Relaxed structures: Pm-3m AuZn(110) on P-4m2 InGaP2(112) [zincblende (110)]

3 cells of AuZn(110) on 1 of InGaP2(112), with [1-11] along [1-10]; the film is strained by +4.3% and +3.6% in the plane and −3.8% along its normal. The learned potential PET-MAD placed the film on the substrate, for up to three pairs of terminations. DFT then relaxed up to 6 Å on each side of the interface, with the rest of the substrate held and the rest of the film rigid, and the same atoms of each slab alone.

The strained slab of Pm-3m AuZn(110) alone (18 Au and 18 Zn atoms), relaxed in r2SCAN+rVV10:
36
Lattice="5.6352 0 0 0 8.0219 0 0 0 24" pbc="T T F"
Zn 3.193 4.892 6.566
Zn 4.748 7.098 6.578
Au 3.787 1.494 6.734
Zn 0.837 1.694 6.7
Au 0.252 4.738 6.667
Au 1.9 7.228 6.793
Au 2.128 3.285 8.373
Zn 4.868 3.164 8.52
Au 5.609 0.3 8.908
Zn 2.744 0.522 8.92
Zn 1.073 5.811 8.918
Au 3.823 5.941 9.02
Zn 1.145 1.932 10.739
Au 3.934 1.945 10.801
Au 5.594 4.389 10.848
Zn 2.725 4.419 10.866
Au 1.881 7.217 11.059
Zn 4.721 7.21 11.074
Au 0.031 0.51 13.067
Zn 2.848 0.51 13.067
Au 1.909 3.184 13.067
Zn 4.727 3.184 13.067
Zn 0.97 5.858 13.067
Au 3.788 5.858 13.067
Zn 0.966 1.848 15.191
Au 3.792 1.85 15.16
Au 0.035 4.524 15.16
Zn 2.845 4.522 15.191
Au 1.913 7.198 15.16
Zn 4.723 7.196 15.191
Au 0.032 0.507 17.266
Zn 2.85 0.51 17.332
Au 1.91 3.181 17.266
Zn 4.729 3.184 17.332
Zn 0.972 5.858 17.332
Au 3.789 5.855 17.266
